Relaxed structures: Fm-3m TbAs(100) on I-42m Ag2ZnSnS4(001)

9 cells of TbAs(100) on 5 of Ag2ZnSnS4(001), with [01-1] along [120]; the film is strained by −1.4% and −1.4% in the plane and +0.6% along its normal. The learned potential PET-MAD placed the film on the substrate, for up to three pairs of terminations. DFT then relaxed up to 6 Å on each side of the interface, with the rest of the substrate held and the rest of the film rigid, and the same atoms of each slab alone.

The interface (40 Ag, 36 As, 80 S, 20 Sn, 36 Tb and 20 Zn atoms), relaxed in r2SCAN+rVV10:
232
Lattice="5.4507 10.9014 0 -10.9014 5.4507 0 0 0 48" pbc="T T F"
Ag -8.185 5.455 7.196
Ag -2.735 5.455 7.196
Ag 2.716 5.455 7.196
Ag -2.735 10.906 7.196
Ag 2.716 10.906 7.196
S -6.593 3.839 7.603
S -1.142 3.839 7.603
S -9.771 7.076 7.607
S -4.321 7.076 7.607
S 1.13 7.076 7.607
S -6.593 9.29 7.603
S -1.142 9.29 7.603
S 4.308 9.29 7.603
S -4.321 12.526 7.607
S 1.13 12.526 7.607
Zn -2.727 2.728 8.994
Zn -8.178 8.178 8.994
Zn -2.727 8.179 8.994
Zn 2.724 8.178 8.994
Zn -2.727 13.629 8.994
Sn -0.003 0.004 9.053
Sn -5.453 5.455 9.053
Sn -0.003 5.455 9.053
Sn -5.453 10.905 9.053
Sn -0.003 10.905 9.053
S -1.425 1.396 10.442
S -4.029 4.066 10.441
S 1.422 4.066 10.441
S -6.876 6.847 10.442
S -1.426 6.847 10.442
S -4.029 9.516 10.441
S 1.422 9.516 10.441
S -6.876 12.297 10.442
S -1.426 12.297 10.442
S -4.029 14.967 10.441
Ag -5.451 2.725 12.083
Ag 0 2.725 12.083
Ag -8.176 5.451 12.083
Ag -2.725 5.451 12.083
Ag 2.725 5.451 12.083
Ag -5.451 8.176 12.083
Ag 0 8.176 12.083
Ag -2.725 10.901 12.083
Ag 2.725 10.901 12.083
Ag -5.451 13.627 12.083
S -6.779 4.122 13.723
S -1.328 4.122 13.723
S -9.573 6.779 13.723
S -4.122 6.779 13.723
S 1.328 6.779 13.723
S -6.779 9.573 13.723
S -1.328 9.573 13.723
S 4.122 9.573 13.723
S -4.122 12.23 13.723
S 1.328 12.23 13.723
Zn 0 0 15.121
Sn -2.725 2.725 15.121
Zn -5.451 5.451 15.121
Zn 0 5.451 15.121
Sn -8.176 8.176 15.121
Sn -2.725 8.176 15.121
Sn 2.725 8.176 15.121
Zn -5.451 10.901 15.121
Zn 0 10.901 15.121
Sn -2.725 13.627 15.121
S -1.328 1.328 16.52
S -4.122 4.122 16.52
S 1.328 4.122 16.52
S -6.779 6.779 16.52
S -1.328 6.779 16.52
S -4.122 9.573 16.52
S 1.328 9.573 16.52
S -6.779 12.23 16.52
S -1.328 12.23 16.52
S -4.122 15.024 16.52
Ag -5.451 2.725 18.159
Ag 0 2.725 18.159
Ag -8.176 5.451 18.159
Ag -2.725 5.451 18.159
Ag 2.725 5.451 18.159
Ag -5.451 8.176 18.159
Ag 0 8.176 18.159
Ag -2.725 10.901 18.159
Ag 2.725 10.901 18.159
Ag -5.451 13.627 18.159
S -6.848 4.054 19.799
S -1.397 4.054 19.799
S -9.504 6.848 19.799
S -4.054 6.848 19.799
S 1.397 6.848 19.799
S -6.848 9.504 19.799
S -1.397 9.504 19.799
S 4.054 9.504 19.799
S -4.054 12.298 19.799
S 1.397 12.298 19.799
Sn 0 0 21.197
Zn -2.725 2.725 21.197
Sn -5.451 5.451 21.197
Sn 0 5.451 21.197
Zn -8.176 8.176 21.197
Zn -2.725 8.176 21.197
Zn 2.725 8.176 21.197
Sn -5.451 10.901 21.197
Sn 0 10.901 21.197
Zn -2.725 13.627 21.197
S -1.397 1.397 22.596
S -4.054 4.054 22.596
S 1.397 4.054 22.596
S -6.848 6.848 22.596
S -1.397 6.848 22.596
S -4.054 9.504 22.596
S 1.397 9.504 22.596
S -6.848 12.298 22.596
S -1.397 12.298 22.596
S -4.054 14.955 22.596
Ag -5.451 2.725 24.235
Ag 0 2.725 24.235
Ag -8.176 5.451 24.235
Ag -2.725 5.451 24.235
Ag 2.725 5.451 24.235
Ag -5.451 8.176 24.235
Ag 0 8.176 24.235
Ag -2.725 10.901 24.235
Ag 2.725 10.901 24.235
Ag -5.451 13.627 24.235
S -4.236 6.673 25.844
S -9.62 6.793 25.835
S 1.348 6.838 25.821
S -6.683 9.638 25.828
S -6.853 4.006 25.896
S -1.358 4.085 25.864
S -1.317 9.538 25.873
S 4.181 9.639 25.89
S -4.115 12.228 25.905
S 1.303 12.214 25.947
Sn -8.177 8.255 27.117
Zn 0 5.471 27.184
Sn -2.766 8.075 27.159
Sn 2.827 8.127 27.221
Sn -2.783 2.786 27.329
Zn -5.613 5.399 27.289
Zn -0.002 10.83 27.345
Zn -5.371 10.884 27.346
Zn -10.855 5.503 27.354
Sn -2.78 13.589 27.398
S 1.63 4.459 28.481
S -1.531 6.547 28.567
S -7.131 6.661 28.56
S -4.198 4.191 28.738
S -4.002 9.48 28.674
S 1.605 9.645 28.727
S -6.726 12.244 28.701
S -1.425 1.367 28.801
S -1.581 11.899 28.751
S -4.038 15.143 28.783
Ag 0.29 2.824 29.72
Ag -0.143 8.221 29.69
Ag 0.396 12.973 29.741
Ag -5.348 7.823 29.839
Ag -6.321 14.513 29.792
Tb -8.809 5.731 31.935
Tb -1.589 2.14 32.045
As -2.43 4.873 32.024
As -6.068 6.7 32.032
As 2.954 6.679 32.043
Tb 2.061 9.38 31.995
As -4.301 10.335 32.043
As 4.789 10.31 32.013
Tb -1.59 11.282 31.955
As 1.16 12.125 32.024
As -2.442 13.97 32.011
As 1.183 3.023 32.084
Tb -5.145 4.001 32.111
Tb 0.258 5.767 32.136
Tb -3.336 7.609 32.146
As -0.664 8.534 32.129
Tb -7.006 9.455 32.149
Tb -5.176 13.002 32.154
As -1.567 2.125 34.945
Tb -2.46 4.862 34.946
As -8.823 5.774 34.898
As 2.074 9.426 34.934
Tb 4.796 10.315 34.941
As -1.56 11.23 34.93
Tb 1.153 12.133 34.938
Tb -2.459 13.956 34.92
Tb 1.155 3.03 34.962
As -5.189 3.971 34.963
As 0.259 5.774 34.975
Tb -6.104 6.693 34.966
Tb 2.976 6.7 34.952
As -3.37 7.595 34.982
Tb -0.64 8.52 34.977
As -7.02 9.411 34.973
Tb -4.272 10.322 34.953
As -5.191 13.048 34.983
Tb -1.56 2.144 37.882
As 1.164 3.055 37.851
Tb -5.194 3.961 37.882
As -2.47 4.871 37.851
Tb -8.827 5.778 37.882
Tb 0.257 5.778 37.882
As -6.103 6.688 37.851
As 2.981 6.688 37.851
Tb -3.377 7.595 37.882
As -0.653 8.505 37.851
Tb -7.01 9.412 37.882
Tb 2.074 9.412 37.882
As -4.286 10.322 37.851
As 4.798 10.322 37.851
Tb -1.56 11.229 37.882
As 1.164 12.139 37.851
Tb -5.194 13.046 37.882
As -2.47 13.956 37.851
Tb 1.163 3.055 40.683
Tb -2.471 4.872 40.683
Tb -6.105 6.689 40.683
Tb 2.98 6.689 40.683
Tb -0.654 8.505 40.683
Tb -4.288 10.322 40.683
Tb 4.796 10.322 40.683
Tb 1.163 12.139 40.683
Tb -2.471 13.956 40.683
As -1.561 2.146 40.832
As -5.195 3.963 40.832
As -8.829 5.78 40.832
As 0.256 5.78 40.832
As -3.378 7.597 40.832
As -7.012 9.414 40.832
As 2.073 9.414 40.832
As -1.561 11.231 40.832
As -5.195 13.048 40.832

The strained slab of Fm-3m TbAs(100) alone (36 As and 36 Tb atoms), relaxed in r2SCAN+rVV10:
72
Lattice="5.4507 10.9014 0 -10.9014 5.4507 0 0 0 22.4" pbc="T T F"
As 1.157 3.051 6.781
As -2.477 4.868 6.781
As -6.111 6.684 6.781
As 2.974 6.684 6.781
As -0.66 8.501 6.781
As -4.294 10.318 6.781
As 4.791 10.318 6.781
As 1.157 12.135 6.781
As -2.477 13.952 6.781
Tb -1.57 2.142 6.933
Tb -5.204 3.959 6.933
Tb -8.838 5.776 6.933
Tb 0.247 5.776 6.933
Tb -3.387 7.593 6.933
Tb -7.021 9.41 6.933
Tb 2.064 9.41 6.933
Tb -1.57 11.227 6.933
Tb -5.204 13.044 6.933
Tb 1.158 3.049 9.728
Tb -2.476 4.865 9.728
Tb -6.109 6.682 9.728
Tb 2.975 6.682 9.728
Tb -0.659 8.499 9.728
Tb -4.293 10.316 9.728
Tb 4.792 10.316 9.728
Tb 1.158 12.133 9.728
Tb -2.476 13.95 9.728
As -1.568 2.142 9.768
As -5.202 3.959 9.768
As -8.836 5.776 9.768
As 0.249 5.776 9.768
As -3.385 7.593 9.768
As -7.019 9.409 9.768
As 2.065 9.409 9.768
As -1.568 11.226 9.768
As -5.202 13.043 9.768
As 1.159 3.046 12.638
As -2.475 4.863 12.638
As -6.108 6.68 12.638
As 2.976 6.68 12.638
As -0.658 8.497 12.638
As -4.291 10.314 12.638
As 4.793 10.314 12.638
As 1.159 12.13 12.638
As -2.474 13.947 12.638
Tb -1.565 2.136 12.669
Tb -5.199 3.953 12.669
Tb -8.832 5.77 12.669
Tb 0.252 5.77 12.669
Tb -3.382 7.587 12.669
Tb -7.015 9.403 12.669
Tb 2.069 9.403 12.669
Tb -1.565 11.22 12.669
Tb -5.199 13.037 12.669
Tb 1.158 3.046 15.471
Tb -2.476 4.863 15.471
Tb -6.11 6.68 15.471
Tb 2.975 6.68 15.471
Tb -0.659 8.497 15.471
Tb -4.293 10.314 15.471
Tb 4.792 10.314 15.471
Tb 1.158 12.131 15.471
Tb -2.476 13.948 15.471
As -1.566 2.138 15.619
As -5.2 3.955 15.619
As -8.834 5.771 15.619
As 0.251 5.771 15.619
As -3.383 7.588 15.619
As -7.017 9.405 15.619
As 2.068 9.405 15.619
As -1.566 11.222 15.619
As -5.2 13.039 15.619
